Relaxed crystal structures

Sn3Sb4 (R-3m), relaxed in r2SCAN+rVV10:
{"group": "R-3m", "cell": {"a": 4.355, "c": 74.679}, "sites": [["Sn", "6c", 0, 0, 0.1048], ["Sn", "6c", 0, 0, 0.32], ["Sn", "6c", 0, 0, 0.3925], ["Sb", "6c", 0, 0, 0.0347], ["Sb", "6c", 0, 0, 0.1805], ["Sb", "6c", 0, 0, 0.2499], ["Sb", "6c", 0, 0, 0.4651]]}

Sn3Sb4 (R-3m), relaxed in r2SCAN+rVV10:
{"group": "R-3m", "cell": {"a": 4.364, "c": 37.056}, "sites": [["Sn", "3a", 0, 0, 0], ["Sn", "6c", 0, 0, 0.4252], ["Sb", "6c", 0, 0, 0.1452], ["Sb", "6c", 0, 0, 0.2845]]}

SnP3 (R-3m), relaxed in r2SCAN+rVV10:
{"group": "R-3m", "cell": {"a": 7.384, "c": 10.598}, "sites": [["Sn", "6c", 0, 0, 0.2447], ["P", "18h", 0.1533, 0.8467, 0.5495]]}

Pb3Sb8 (R-3m), relaxed in r2SCAN+rVV10:
{"group": "R-3m", "cell": {"a": 4.425, "c": 61.09}, "sites": [["Pb", "3a", 0, 0, 0], ["Pb", "6c", 0, 0, 0.2758], ["Sb", "6c", 0, 0, 0.095], ["Sb", "6c", 0, 0, 0.1787], ["Sb", "6c", 0, 0, 0.3646], ["Sb", "6c", 0, 0, 0.4523]]}

Pb4As3 (R-3m), relaxed in r2SCAN+rVV10:
{"group": "R-3m", "cell": {"a": 4.205, "c": 38.489}, "sites": [["Pb", "6c", 0, 0, 0.1324], ["Pb", "6c", 0, 0, 0.2902], ["As", "3a", 0, 0, 0], ["As", "6c", 0, 0, 0.4284]]}
